Relaxed point defects in N5Mg3Ga3 (P2/m)

Each is one defect in a periodic cell, named by the atoms that it adds and removes. Nearby atoms may have rearranged, and its site needn't be the most stable one. Unless it was free, the lattice is the bulk crystal's, which may come from another functional.

Mg in place of one N atom (Ga24Mg25N39, charge -2, atomic moments summing to 0.5 μB), loosely relaxed in r2SCAN:
88
Lattice="5.7759 -6.5999 0.0004 5.7759 6.5999 0.0004 -1.9195 0 13.6431" pbc="T T T"
N 11.51 0 0.012
Mg 6.632 -4.861 0.98
Mg 3.808 -3.278 0.981
Mg 6.698 -1.63 1.047
Mg 3.924 0 1.012
Mg 9.583 0 0.964
Mg 6.698 1.63 1.047
Mg 3.808 3.279 0.981
Mg 6.632 4.862 0.98
Mg 1.856 0 2.715
N 3.887 -3.405 3.013
N 9.362 0 2.986
N 3.887 3.405 3.013
N 6.432 -5.059 3.1
N 6.432 5.06 3.1
N 6.785 -1.745 3.161
N 6.785 1.746 3.161
Ga 5.725 -3.344 3.533
Ga 3.551 -1.559 3.508
Ga 5.645 0 3.466
Ga 3.551 1.56 3.508
Ga 5.725 3.345 3.533
Ga 8.658 -1.686 3.574
Ga -0.449 0 3.637
Ga 8.658 1.686 3.574
Mg 1.043 -1.606 5.316
Mg 1.043 1.606 5.316
N 5.722 -3.357 5.615
N 3.001 -1.679 5.617
Mg 6.741 -1.668 5.552
N 8.724 -1.641 5.594
N -0.113 0 5.633
N 8.724 1.641 5.594
N 3.001 1.68 5.617
Mg 6.741 1.669 5.552
N 5.722 3.357 5.615
N 5.751 0 5.69
Ga 3.883 0 5.913
Ga 3.861 -3.336 5.967
Ga 9.575 0 6.039
Ga 3.861 3.336 5.967
Ga 5.872 -3.341 7.681
Ga 0.089 0 7.681
Ga 5.858 0 7.709
Ga 5.872 3.341 7.681
Mg 2.904 -1.651 7.906
Mg 2.904 1.651 7.905
Mg 8.674 -1.658 8.045
Mg 8.674 1.659 8.045
N 4 -3.305 8.059
N 6.704 -1.672 8.138
N 3.987 0 8.065
N 9.76 0 8.076
N 6.704 1.672 8.138
N 4 3.306 8.059
N 0.94 -1.63 8.172
N 0.94 1.63 8.172
Ga 3.925 -3.282 10.071
Ga 6.714 -1.657 10.114
Ga 0.954 -1.644 10.139
Ga 3.909 0 10.061
Ga 9.706 0 10.106
Ga 0.954 1.644 10.139
Ga 6.714 1.658 10.114
Ga 3.925 3.283 10.071
N 2.91 -4.945 10.52
N 2.914 -1.65 10.547
N 2.914 1.65 10.547
N 2.909 4.945 10.52
N 5.796 0 10.637
N 5.79 -3.297 10.65
N 0.014 0 10.686
N 5.79 3.298 10.65
Mg 2.857 -4.939 12.618
Mg 2.878 -1.648 12.627
Mg 2.878 1.649 12.627
Mg 2.857 4.939 12.618
Mg 5.75 -3.274 12.675
Mg -0.018 0 12.734
Mg 5.75 0 12.674
Mg 5.75 3.275 12.675
N 3.816 -3.275 13.635
N 0.931 -1.665 13.614
N 6.715 -1.649 13.64
N 3.847 0 13.611
N 6.715 1.649 13.64
N 0.931 1.666 13.614
N 3.816 3.276 13.635

Mg in place of one Ga atom (Ga23Mg25N40, charge -1), relaxed in r2SCAN:
88
Lattice="5.7759 -6.5999 0.0004 5.7759 6.5999 0.0004 -1.9195 0 13.6431" pbc="T T T"
N 5.777 -3.299 0.014
N 2.892 -1.652 0.015
N -0.002 -0.001 0.046
N 5.776 -0.001 0.011
N 2.892 1.651 0.013
N 5.776 3.298 0.013
Mg 6.741 -4.936 1.047
Mg 3.856 -3.307 0.969
Mg 6.733 -1.647 1.022
Mg 3.858 0 0.972
Mg 9.606 -0.001 0.976
Mg 6.733 1.645 1.022
Mg 3.856 3.305 0.967
Mg 6.74 4.934 1.048
N 3.865 -3.321 3.022
N 3.85 0 3.027
N 9.513 -0.001 3.001
N 3.865 3.319 3.02
N 6.791 -4.88 3.144
N 6.715 -1.64 3.139
N 6.715 1.638 3.14
N 6.793 4.877 3.145
Ga 5.744 -3.296 3.543
Ga 2.933 -1.674 3.521
Ga 8.674 -1.638 3.527
Mg -0.072 0.001 3.503
Ga 8.674 1.636 3.526
Ga 2.93 1.673 3.523
Ga 5.742 3.294 3.541
Ga 5.721 -0.002 3.57
Mg 0.968 -1.641 5.487
Mg 0.969 1.641 5.497
N 5.684 -3.305 5.61
N 2.95 -1.653 5.558
Mg 6.738 -1.653 5.632
N 8.712 -1.652 5.56
N 5.68 -0.001 5.615
N 2.951 1.653 5.557
Mg 6.738 1.652 5.625
N 8.712 1.651 5.559
N 5.684 3.305 5.609
N -0.078 0 5.655
Ga 3.832 -3.304 5.92
Ga 3.824 0 5.925
Ga 9.624 -0.001 5.883
Ga 3.832 3.303 5.922
Ga 5.82 -3.322 7.7
Ga 0.044 -0.002 7.662
Ga 5.809 0 7.724
Ga 5.822 3.321 7.697
Mg 2.872 -1.654 7.945
Mg 8.663 1.642 7.949
N 3.955 -3.301 8.039
Mg 8.664 -1.643 7.953
N 3.947 -0.001 8.04
Mg 2.874 1.653 7.954
N 3.957 3.3 8.039
N 6.686 -1.656 8.105
N 0.91 -1.645 8.142
N 9.734 0 8.058
N 0.91 1.644 8.14
N 6.687 1.656 8.106
Ga 3.899 -3.301 10.069
Ga 6.719 -1.656 10.113
Ga 0.937 -1.642 10.118
Ga 3.894 -0.002 10.071
Ga 9.686 0 10.065
Ga 0.936 1.641 10.117
Ga 6.72 1.655 10.112
Ga 3.901 3.3 10.069
N 2.897 -4.95 10.538
N 2.899 -1.651 10.538
N 2.899 1.65 10.534
N 2.897 4.948 10.536
N 5.777 -3.301 10.637
N 5.78 -0.001 10.623
N 5.778 3.299 10.639
N 0.002 0 10.668
Mg 2.908 -4.954 12.646
Mg 2.903 -1.653 12.639
Mg 2.904 1.651 12.637
Mg 2.908 4.953 12.645
Mg 5.772 -3.303 12.685
Mg -0.008 -0.001 12.711
Mg 5.773 -0.001 12.677
Mg 5.773 3.302 12.686
N 6.739 -1.654 13.64
N 6.74 1.652 13.641

Ga in place of one N atom (Ga25Mg24N39, charge +2), loosely relaxed in r2SCAN:
88
Lattice="5.7759 -6.5999 0.0004 5.7759 6.5999 0.0004 -1.9195 0 13.6431" pbc="T T T"
N 5.773 -0.004 0.014
N 2.885 1.648 0.008
Mg 9.605 0.025 0.836
Mg 6.758 4.917 0.793
Mg 3.831 -3.288 0.908
Mg 3.861 3.301 0.915
Mg 6.744 -4.934 0.989
Mg 6.722 -1.65 1.022
Mg 3.849 -0.014 0.956
Mg 6.735 1.664 0.969
N 9.555 0.051 2.822
N 6.839 4.887 2.777
N 3.864 -3.3 2.961
N 3.863 0.013 3.007
N 3.853 3.332 2.952
N 6.757 -4.97 3.11
N 6.723 1.667 3.096
N 6.74 -1.656 3.168
Ga -0.016 -0.094 3.188
Ga 8.71 -1.602 3.37
Ga 5.774 3.37 3.379
Ga 5.714 -3.324 3.511
Ga 2.897 -1.654 3.457
Ga 5.734 0.024 3.527
Ga 2.963 1.679 3.492
Ga 8.689 1.662 3.459
Ga 5.177 5.582 5.246
N 3.009 -1.64 5.437
N 8.907 -1.534 5.448
Mg 0.903 1.433 5.386
N 5.646 3.583 5.405
Mg 6.807 -1.692 5.494
N 2.933 1.655 5.547
N 8.657 1.756 5.477
N 5.737 -3.402 5.587
N 5.739 0.016 5.602
Mg 6.633 1.791 5.602
Ga 3.854 -0.016 5.905
Ga 3.878 -3.272 5.952
Ga 3.846 3.281 6.027
Mg 1.34 -2.055 6.292
Ga 9.105 0.176 6.308
Ga 5.857 -3.362 7.652
Ga -0.069 -0.072 7.658
Ga 5.84 -0.032 7.665
Mg 2.81 1.609 7.871
N 3.987 -3.265 8.043
N 3.982 0.032 8.038
N 3.892 3.274 8.037
N 6.696 -1.689 8.091
N 0.85 1.559 8.124
N 6.695 1.631 8.112
N 0.938 -1.687 8.233
N 9.614 0.035 8.167
Mg 8.648 -1.683 8.301
Mg 2.973 -1.612 8.34
Mg 8.649 1.766 8.343
Ga 5.731 3.247 8.328
Ga 6.649 -1.679 10.11
Ga 3.927 0.075 10.083
Ga 0.909 1.616 10.092
Ga 3.969 -3.275 10.165
Ga 0.962 -1.589 10.247
Ga 9.663 0.004 10.208
Ga 6.723 1.553 10.201
Ga 3.768 3.243 10.231
N 2.894 -4.914 10.53
N 2.937 -1.622 10.516
N 5.738 3.271 10.479
N 2.851 4.944 10.504
N 5.768 -0.034 10.647
N 2.842 1.611 10.562
N 5.805 -3.329 10.658
N -0.026 0.003 10.655
Mg 2.917 -4.909 12.632
Mg 2.933 -1.635 12.637
Mg 5.781 3.262 12.586
Mg 2.847 4.945 12.604
Mg 5.784 -3.299 12.701
Mg 0.018 0.05 12.676
Mg 5.733 -0.024 12.685
Mg 2.87 1.613 12.655
N 0.983 -1.656 13.493
N 6.734 1.662 13.533
N 3.848 3.287 13.507
N 3.863 -3.293 13.635
N 6.732 -1.652 13.614
N 9.625 0.013 13.565

Ga in place of one N atom (Ga25Mg24N39, charge +4), loosely relaxed in r2SCAN:
88
Lattice="5.7759 -6.5999 0.0004 5.7759 6.5999 0.0004 -1.9195 0 13.6431" pbc="T T T"
N 0.017 0.043 0.329
Mg 3.868 3.293 0.91
Mg 6.834 4.783 0.9
Mg 6.909 -4.673 0.98
Mg 3.843 -3.283 0.95
Mg 6.684 -1.613 1.012
Mg 3.864 -0.001 0.957
Mg 9.423 -0.005 0.953
Mg 6.733 1.623 0.963
Ga 0.066 0.113 2.374
N 3.827 3.247 2.931
N 3.801 -3.32 3.009
N 3.834 -0.032 3.011
N 6.644 4.995 3.018
N 6.738 -4.933 3.096
N 6.704 -1.663 3.128
N 9.733 -0.099 3.051
N 6.779 1.588 3.057
Ga 8.611 -1.754 3.446
Ga 5.734 3.18 3.382
Ga 2.941 1.621 3.527
Ga 5.674 -3.289 3.553
Ga 2.861 -1.654 3.552
Ga 5.721 -0.001 3.58
Ga 8.705 1.618 3.581
Ga 5.246 5.534 4.543
N 5.637 3.555 5.325
Mg 0.869 1.471 5.387
N 2.935 -1.649 5.513
N 8.817 -1.624 5.466
N 5.695 -3.372 5.589
Mg 6.774 -1.656 5.632
N 5.697 0.049 5.601
N 2.904 1.641 5.552
N 8.705 1.663 5.577
Mg 6.675 1.794 5.758
Ga 3.828 -0.021 5.924
Ga 3.832 -3.273 5.962
Ga 3.857 3.283 5.982
Ga 9.543 0.057 6.114
Mg 1.132 -1.809 6.225
Ga 5.831 -3.342 7.665
Ga 5.805 -0.009 7.683
Mg 2.833 1.627 7.834
N 3.956 0.024 8.044
Mg 8.651 1.691 8.025
N 3.91 3.283 8.034
N 3.976 -3.3 8.063
N 6.684 -1.665 8.059
Mg 8.643 -1.668 8.099
N 9.693 0 8.073
N 6.688 1.653 8.089
N 0.929 -1.66 8.206
N 0.897 1.628 8.153
Mg 2.954 -1.64 8.266
Ga 0 0.004 8.288
Ga 5.743 3.273 8.321
Ga 3.94 -3.328 10.109
Ga 6.659 -1.651 10.068
Ga 3.914 0.065 10.066
Ga 9.585 -0.001 10.183
Ga 6.761 1.553 10.151
Ga 0.98 1.726 10.167
Ga 3.777 3.276 10.159
Ga 1.006 -1.646 10.306
N 2.938 -1.643 10.512
N 8.624 -1.645 10.543
N 5.759 3.269 10.481
N 2.898 -4.95 10.595
N 5.787 -3.283 10.631
N -0.029 0.012 10.564
N 5.771 -0.014 10.614
N 2.88 1.64 10.58
Mg 5.786 -3.225 12.64
Mg 2.936 -1.635 12.623
Mg 5.732 -0.018 12.644
Mg 2.901 1.625 12.644
Mg 5.784 3.233 12.587
Mg 2.906 -4.91 12.724
Mg 0.02 0.05 12.704
Mg 2.848 4.93 12.668
N 0.966 -1.662 13.523
N 3.864 -3.259 13.633
N 6.725 -1.64 13.64
N 3.847 0.002 13.633
N 6.734 1.645 13.601
N 0.985 1.678 13.585
N 3.868 3.289 13.573

Ga in place of one N atom (Ga25Mg24N39, charge +6), loosely relaxed in r2SCAN:
88
Lattice="5.7759 -6.5999 0.0004 5.7759 6.5999 0.0004 -1.9195 0 13.6431" pbc="T T T"
N 8.652 -1.632 0.035
N 0.038 0.054 0.371
Mg 3.849 -3.271 0.932
Mg 9.471 0.027 0.936
Mg 6.747 1.607 0.902
Mg 3.892 3.289 0.91
Mg 6.842 4.794 0.898
Mg 6.893 -4.678 0.989
Mg 6.641 -1.603 0.959
Mg 3.875 0.006 0.951
Ga 0.099 0.108 2.442
N 3.779 -3.312 2.987
N 3.838 -0.003 3.007
N 6.814 1.51 2.984
N 3.893 3.338 2.964
N 6.609 -1.68 3.068
N 9.731 -0.101 3.061
N 6.642 4.969 3.054
N 6.751 -4.929 3.169
Ga 8.455 -1.725 3.243
Ga 5.861 3.079 3.322
Ga 2.984 1.649 3.545
Ga 8.711 1.627 3.547
Ga 5.625 -3.301 3.562
Ga 2.882 -1.633 3.562
Ga 5.707 -0.008 3.59
Ga 4.869 5.06 4.249
N 5.627 3.525 5.318
N 8.896 -1.616 5.359
Mg 0.997 1.645 5.425
N 2.95 -1.625 5.518
N 8.688 1.696 5.512
N 5.668 -3.34 5.592
N 5.738 0.046 5.602
N 2.975 1.651 5.554
Mg 6.792 -1.671 5.678
Mg 6.674 1.8 5.854
Ga 3.813 -3.269 6.003
Ga 3.863 -0.017 5.967
Ga 3.86 3.261 6.069
Mg 1.137 -1.841 6.156
Ga 9.185 0.062 6.177
Ga 5.827 -3.329 7.681
Ga 5.83 -0.014 7.727
N 6.732 -1.67 8.041
N 9.669 -0.001 8.018
Mg 2.854 1.618 7.952
N 3.926 3.284 8.047
N 3.979 -3.28 8.066
N 0.913 -1.641 8.15
N 3.982 0.015 8.052
N 0.889 1.616 8.092
N 6.709 1.66 8.095
Mg 2.937 -1.627 8.249
Mg 8.676 1.715 8.24
Mg 8.675 -1.686 8.294
Ga -0.027 0.005 8.27
Ga 5.76 3.282 8.338
Ga 3.952 -3.281 10.13
Ga 6.658 -1.649 10.081
Ga 3.924 0.049 10.079
Ga 0.972 1.729 10.145
Ga 6.749 1.561 10.184
Ga 3.808 3.262 10.226
Ga 1.009 -1.632 10.299
Ga 9.603 0.007 10.257
N 2.929 -1.633 10.497
N -0.025 0.021 10.541
N 2.874 1.633 10.54
N 5.772 3.283 10.479
N 2.865 4.958 10.541
N 2.91 -4.936 10.558
N 5.8 -3.279 10.628
N 5.78 -0.018 10.61
Mg 2.923 -1.623 12.607
Mg 5.747 -0.022 12.639
Mg 2.89 1.622 12.627
Mg 5.804 3.253 12.592
Mg 2.915 -4.887 12.714
Mg 5.8 -3.229 12.654
Mg 0.031 0.061 12.72
Mg 2.851 4.928 12.685
N 0.97 -1.65 13.517
N 3.867 -3.255 13.609
N 3.845 0.008 13.588
N 6.75 1.648 13.571
N 0.99 1.69 13.604
N 3.878 3.293 13.556

Ga in place of one N atom (Ga25Mg24N39, charge -2), loosely relaxed in r2SCAN:
88
Lattice="5.7759 -6.5999 0.0004 5.7759 6.5999 0.0004 -1.9195 0 13.6431" pbc="T T T"
N 5.768 -3.298 0.018
N 8.657 -1.651 0.019
N 11.54 0 0.002
N 8.657 1.652 0.02
N 5.768 3.299 0.018
Mg 3.833 0 0.577
Mg 6.761 -4.961 1.019
Mg 3.829 -3.254 0.978
Mg 6.696 -1.634 1.03
Mg 9.626 0 0.994
Mg 6.696 1.634 1.03
Mg 3.829 3.255 0.978
Mg 6.76 4.962 1.019
Ga 3.793 0 2.862
N 3.825 -3.383 3.032
N 9.631 0 3.041
N 3.825 3.384 3.032
N 6.59 -4.879 3.137
N 6.59 4.879 3.137
N 6.847 -1.702 3.155
N 6.847 1.702 3.155
Ga 5.947 0 3.52
Ga 5.668 -3.242 3.591
Ga 2.733 -1.863 3.556
Ga 8.738 -1.62 3.585
Ga -0.052 0 3.587
Ga 8.738 1.62 3.585
Ga 2.733 1.864 3.556
Ga 5.668 3.243 3.591
Ga 3.821 0 5.29
N 5.651 -3.273 5.63
N 8.719 -1.632 5.608
N -0.106 0 5.628
N 8.719 1.633 5.608
N 5.651 3.274 5.63
Mg 0.91 -1.665 5.719
N 2.873 -1.705 5.656
Mg 6.744 -1.647 5.696
N 5.693 0 5.684
Mg 6.744 1.648 5.695
Mg 0.91 1.666 5.718
N 2.873 1.706 5.655
Ga 3.809 -3.309 5.971
Ga 9.609 0 5.984
Ga 3.809 3.31 5.971
Ga 5.692 0 7.668
Ga 5.789 -3.28 7.765
Mg 2.898 -1.587 7.828
Ga 0.028 0 7.81
Mg 2.898 1.588 7.827
Ga 5.789 3.28 7.765
Mg 8.636 -1.652 7.986
Mg 8.636 1.652 7.986
N 3.926 -3.294 8.063
N 0.908 -1.664 8.105
N 6.668 -1.631 8.112
N 9.709 0 8.064
N 6.668 1.631 8.112
N 0.908 1.664 8.105
N 3.926 3.295 8.063
N 3.935 0 8.219
Ga 3.864 -3.281 10.059
Ga 0.95 -1.671 10.12
Ga 6.692 -1.626 10.107
Ga 3.884 0 10.118
Ga 9.639 0 10.082
Ga 6.693 1.627 10.107
Ga 0.95 1.671 10.12
Ga 3.864 3.282 10.059
N 2.877 -4.947 10.539
N 2.877 4.948 10.539
N 5.752 -3.282 10.602
N 2.87 -1.67 10.552
N -0.016 0 10.551
N 2.87 1.671 10.552
N 5.752 3.282 10.602
N 5.792 0 10.673
Mg 2.936 -1.72 12.578
Mg -0.093 0 12.582
Mg 2.936 1.72 12.578
Mg 2.88 -4.94 12.658
Mg 5.757 -3.271 12.656
Mg 5.793 0 12.69
Mg 5.757 3.271 12.656
Mg 2.88 4.941 12.657
N 0.94 -1.675 13.46
N 3.877 0 13.497
N 0.94 1.676 13.46

Ga in place of one N atom (Ga25Mg24N39, charge -4), loosely relaxed in r2SCAN:
88
Lattice="5.7759 -6.5999 0.0004 5.7759 6.5999 0.0004 -1.9195 0 13.6431" pbc="T T T"
N 2.978 1.66 0.004
N 5.859 0.017 0.081
Mg 6.798 4.994 0.808
Mg 6.795 -4.932 0.936
Mg 3.914 -3.292 0.934
Mg 3.897 -0.007 0.967
Mg 3.952 3.349 0.999
Mg 9.75 0.045 1.06
Mg 6.915 -1.536 1.171
Mg 6.872 1.649 1.169
N 8.448 0.039 2.619
N 1.29 -1.69 2.742
Ga 0.195 0.119 2.86
N 3.845 -3.395 2.984
N 3.914 0.046 3.013
N 1.27 1.88 2.991
N 3.884 3.478 3.049
N 6.54 -1.741 3.242
N 6.525 1.914 3.271
Ga 5.685 -3.433 3.475
Ga 2.997 -1.665 3.489
Ga 5.789 0.06 3.46
Ga 8.53 1.676 3.54
Ga 3.106 1.766 3.506
Ga 8.586 -1.573 3.597
Ga 5.732 3.784 3.662
Ga 5.377 6.147 4.963
Mg 1.005 1.497 5.259
Mg 6.515 -1.768 5.411
Mg 6.552 1.673 5.406
N 3.036 -1.717 5.483
N 5.644 -3.506 5.635
N 2.968 1.644 5.571
N 8.488 1.72 5.622
N 8.43 -1.749 5.689
N 5.661 -0.04 5.668
Ga 3.803 -0.044 5.909
N 5.618 3.247 5.882
Ga 3.804 -3.385 5.97
Mg 1.159 -1.881 6.044
Ga 9.28 0.011 6.004
Ga 3.777 3.358 5.96
Ga -0.026 -0.041 7.515
Ga 5.839 -3.401 7.665
Ga 5.813 -0.057 7.679
Mg 2.815 1.604 7.815
Ga 5.735 3.169 7.833
Mg 8.563 -1.692 8.014
N 3.96 -3.349 8.07
N 3.933 -0.008 8.074
N 9.665 -0.034 8.113
Mg 8.59 1.639 8.078
N 3.86 3.252 8.136
N 0.927 -1.754 8.164
Mg 2.929 -1.682 8.247
N 6.591 -1.717 8.212
N 0.88 1.574 8.19
N 6.634 1.549 8.277
Ga 3.941 -3.358 10.113
Ga 0.918 -1.691 10.128
Ga 3.912 0.032 10.104
Ga 9.67 -0.04 10.119
Ga 0.954 1.594 10.118
Ga 3.836 3.255 10.109
Ga 6.665 -1.694 10.158
Ga 6.686 1.596 10.204
N 2.887 -4.958 10.53
N 2.926 -1.674 10.515
N 2.849 4.913 10.528
N 0.018 -0.047 10.604
N 2.886 1.608 10.638
N 5.784 -3.364 10.703
N 5.754 -0.045 10.739
N 5.739 3.268 10.652
Mg 2.955 -4.946 12.602
Mg 0.115 0.033 12.604
Mg 2.918 4.965 12.593
Mg 5.846 -3.269 12.733
Mg 3.024 -1.635 12.654
Mg 2.994 1.658 12.715
Mg 5.829 3.276 12.675
Mg 5.852 0.013 12.767
N -1.812 0.005 13.325
N 1.08 -1.632 13.533
N 3.929 -3.277 13.638
N 6.836 -1.653 13.624
N 6.829 1.687 13.588
N 3.921 3.31 13.611

Ga in place of one N atom (Ga25Mg24N39, charge +3, atomic moments summing to 0.7 μB), loosely relaxed in r2SCAN:
88
Lattice="5.7759 -6.5999 0.0004 5.7759 6.5999 0.0004 -1.9195 0 13.6431" pbc="T T T"
N 0.019 0.037 0.347
Mg 3.847 -3.289 0.945
Mg 9.427 0.011 0.919
Mg 6.736 1.629 0.948
Mg 3.87 3.305 0.918
Mg 6.842 4.767 0.896
Mg 6.889 -4.69 1.001
Mg 6.692 -1.611 1.013
Mg 3.878 -0.001 0.971
Ga 0.039 0.074 2.42
N 3.833 3.26 2.944
N 3.82 -3.324 2.998
N 9.656 -0.066 2.973
N 3.845 -0.026 3.016
N 6.774 1.578 3.04
N 6.696 4.931 2.957
N 6.737 -4.949 3.102
N 6.71 -1.671 3.138
Ga 5.749 3.169 3.381
Ga 2.878 -1.663 3.536
Ga 8.628 -1.721 3.452
Ga 2.944 1.625 3.529
Ga 5.683 -3.298 3.564
Ga 5.727 -0.005 3.589
Ga 8.701 1.618 3.553
Ga 5.293 5.488 4.549
Mg 0.85 1.425 5.349
N 5.654 3.51 5.341
N 2.951 -1.653 5.497
N 8.828 -1.614 5.491
N 5.707 -3.389 5.601
Mg 6.777 -1.665 5.641
N 5.696 0.038 5.611
N 2.892 1.639 5.552
N 8.711 1.666 5.552
Mg 6.689 1.77 5.795
Ga 3.821 -0.018 5.941
Ga 3.84 -3.279 5.972
Ga 3.861 3.271 5.988
Ga 9.566 0.081 6.12
Mg 1.166 -1.864 6.229
Ga 5.833 -3.341 7.681
Ga 5.8 -0.007 7.707
Ga 0.003 0.048 7.827
Mg 2.814 1.634 7.88
N 3.946 0.029 8.045
N 3.902 3.285 8.034
N 3.967 -3.285 8.059
N 6.682 -1.661 8.068
Mg 8.643 -1.658 8.068
N 9.679 0.008 8.126
N 6.682 1.664 8.09
Mg 8.651 1.696 8.109
N 0.911 -1.631 8.207
N 0.885 1.65 8.224
Mg 2.94 -1.631 8.299
Ga 5.733 3.289 8.34
Ga 3.934 -3.311 10.129
Ga 6.677 -1.659 10.079
Ga 9.653 -0.004 10.147
Ga 3.906 0.07 10.081
Ga 6.76 1.569 10.168
Ga 0.922 1.668 10.179
Ga 3.755 3.281 10.171
Ga 0.954 -1.567 10.258
N 2.913 -1.629 10.508
N 5.748 3.29 10.472
N 2.903 -4.947 10.58
N 5.78 -3.28 10.646
N 8.63 -1.634 10.556
N 5.771 -0.012 10.602
N 2.862 1.636 10.578
N -0.043 0.023 10.718
Mg 2.925 -1.633 12.621
Mg 5.727 -0.022 12.628
Mg 2.887 1.63 12.643
Mg 5.794 3.253 12.57
Mg 2.917 -4.911 12.704
Mg 5.791 -3.235 12.652
Mg 2.855 4.937 12.662
Mg 0.016 0.045 12.765
N 3.868 -3.262 13.634
N 0.979 -1.666 13.555
N 6.726 -1.637 13.628
N 3.85 0.004 13.626
N 0.986 1.682 13.627
N 6.733 1.651 13.566
N 3.869 3.29 13.558

Ga in place of one N atom (Ga25Mg24N39, charge +1, atomic moments summing to 0.7 μB), loosely relaxed in r2SCAN:
88
Lattice="5.7759 -6.5999 0.0004 5.7759 6.5999 0.0004 -1.9195 0 13.6431" pbc="T T T"
N 5.753 -3.28 0.03
N 5.755 0.018 0.013
Mg 6.708 4.944 0.783
Mg 3.819 0.017 0.926
Mg 9.618 0.011 0.911
Mg 3.828 3.318 0.944
Mg 6.729 -4.946 0.96
Mg 3.814 -3.275 0.962
Mg 6.742 -1.628 1.014
Mg 6.686 1.679 0.984
N 6.773 4.879 2.748
N 9.631 0.006 2.939
N 6.787 -4.944 3.03
N 3.81 0.012 2.976
N 3.861 3.33 2.996
N 3.859 -3.291 3.118
N 6.765 -1.634 3.133
N 6.681 1.627 3.12
Ga 5.852 -3.323 3.439
Ga 2.791 -1.58 3.411
Ga 0.027 -0.051 3.388
Ga 5.759 3.393 3.429
Ga 5.661 -0.053 3.505
Ga 8.644 1.573 3.452
Ga 2.937 1.694 3.534
Ga 8.739 -1.623 3.55
Ga 3.889 -3.265 5.279
Mg 6.578 1.651 5.338
N 5.717 -3.365 5.54
N 2.767 -1.66 5.463
Ga 0.623 -1.103 5.471
N 8.595 1.751 5.526
N 5.841 3.57 5.477
Mg 6.752 -1.659 5.598
N 8.772 -1.583 5.571
N 5.587 -0.031 5.567
Mg 0.91 1.49 5.615
N 2.963 1.722 5.554
Ga 3.718 -0.033 5.944
Ga 9.684 0.127 5.957
Ga 3.971 3.371 5.975
Mg 1.837 -3.102 6.785
Ga 5.612 -3.308 7.606
Ga 5.798 0.068 7.635
Ga 0.029 -0.109 7.701
Mg 8.568 -1.615 7.862
Mg 2.774 1.704 7.859
N 6.58 -1.651 8.042
N 3.947 0.121 8.045
N 3.769 -3.25 8.074
N 0.797 1.665 8.076
N 6.706 1.734 8.071
N 3.847 3.335 8.05
N 9.721 -0.062 8.157
Mg 8.711 1.579 8.197
N 0.97 -1.747 8.276
Mg 2.949 -1.5 8.387
Ga 5.644 3.305 8.419
Ga 6.637 -1.658 10.048
Ga 3.883 -3.288 10.111
Ga 9.653 -0.054 10.129
Ga 3.906 0.131 10.125
Ga 0.858 1.671 10.059
Ga 6.741 1.585 10.165
Ga 3.676 3.324 10.165
Ga 0.958 -1.579 10.269
N 2.877 -4.946 10.535
N 2.797 1.662 10.545
N 5.693 3.281 10.521
N 5.739 -3.288 10.634
N 2.927 -1.578 10.56
N 8.559 -1.628 10.552
N -0.03 0.024 10.647
N 5.761 0.009 10.634
Mg 2.888 -4.92 12.637
Mg 2.842 1.656 12.633
Mg 5.751 3.266 12.614
Mg 2.808 4.966 12.608
Mg 5.756 -3.276 12.677
Mg 2.92 -1.63 12.653
Mg 5.743 0.003 12.688
Mg -0.01 0.062 12.654
N 0.961 -1.646 13.53
N 3.815 3.3 13.537
N 6.712 -1.633 13.637
N 9.602 0.022 13.567
N 0.944 1.669 13.631
N 6.715 1.674 13.628

Ga in place of one N atom (Ga25Mg24N39, charge -1, atomic moments summing to 0.6 μB), loosely relaxed in r2SCAN:
88
Lattice="5.7759 -6.5999 0.0004 5.7759 6.5999 0.0004 -1.9195 0 13.6431" pbc="T T T"
Mg 3.843 0 0.634
Mg 6.733 -4.952 1.021
Mg 3.837 -3.275 0.967
Mg 6.714 -1.642 1.018
Mg 9.62 0 0.975
Mg 6.714 1.642 1.018
Mg 3.837 3.275 0.967
Mg 6.733 4.952 1.021
N 3.829 -3.385 3.019
Ga 3.806 0.001 2.98
N 9.631 0 3.024
N 3.829 3.386 3.019
N 6.59 -4.876 3.14
N 6.854 -1.707 3.136
N 6.854 1.708 3.136
N 6.589 4.877 3.14
Ga 2.728 -1.881 3.54
Ga 5.995 0 3.542
Ga 2.728 1.881 3.539
Ga 5.667 -3.232 3.586
Ga 8.743 -1.618 3.571
Ga -0.061 0 3.577
Ga 8.743 1.619 3.571
Ga 5.667 3.233 3.586
N 5.648 -3.27 5.628
N 2.872 -1.702 5.636
N 8.719 -1.635 5.591
N -0.115 0 5.624
N 8.719 1.636 5.591
N 2.872 1.702 5.636
N 5.648 3.27 5.628
Mg 0.903 -1.665 5.682
Mg 6.752 -1.657 5.709
Ga 3.81 0 5.685
N 5.706 0 5.658
Mg 0.903 1.665 5.681
Mg 6.752 1.657 5.708
Ga 3.807 -3.315 5.968
Ga 9.594 0 5.977
Ga 3.807 3.316 5.968
Ga 5.786 -3.287 7.75
Ga 5.753 0 7.695
Ga 5.786 3.287 7.75
Ga 0.022 0 7.757
Mg 2.867 -1.631 7.887
Mg 2.867 1.632 7.886
Mg 8.644 -1.649 8.019
Mg 8.644 1.649 8.018
N 3.93 -3.299 8.062
N 0.89 -1.658 8.105
N 6.673 -1.642 8.107
N 3.927 0 8.067
N 9.712 0 8.061
N 6.673 1.643 8.107
N 0.89 1.658 8.105
N 3.93 3.299 8.062
Ga 3.875 0 10.05
Ga 3.872 -3.287 10.064
Ga 0.933 -1.662 10.112
Ga 6.692 -1.638 10.11
Ga 9.652 0 10.082
Ga 6.692 1.638 10.11
Ga 0.933 1.662 10.112
Ga 3.872 3.288 10.064
N 2.875 -4.949 10.522
N 2.873 -1.654 10.51
N 2.874 1.654 10.51
N 2.875 4.949 10.522
N 5.755 -3.289 10.61
N -0.015 0 10.58
N 5.762 0 10.625
N 5.755 3.289 10.61
Mg 2.884 -4.946 12.641
Mg 2.932 -1.703 12.571
Mg -0.077 0 12.612
Mg 2.932 1.704 12.571
Mg 2.884 4.946 12.641
Mg 5.759 -3.281 12.662
Mg 5.781 0 12.668
Mg 5.759 3.282 12.662
N 0.948 -1.666 13.514
N 3.867 0 13.536
N 0.948 1.667 13.514
N 3.848 -3.299 13.641
N 6.736 -1.649 13.634
N 9.62 0 13.641
N 6.737 1.649 13.635
N 3.847 3.299 13.641
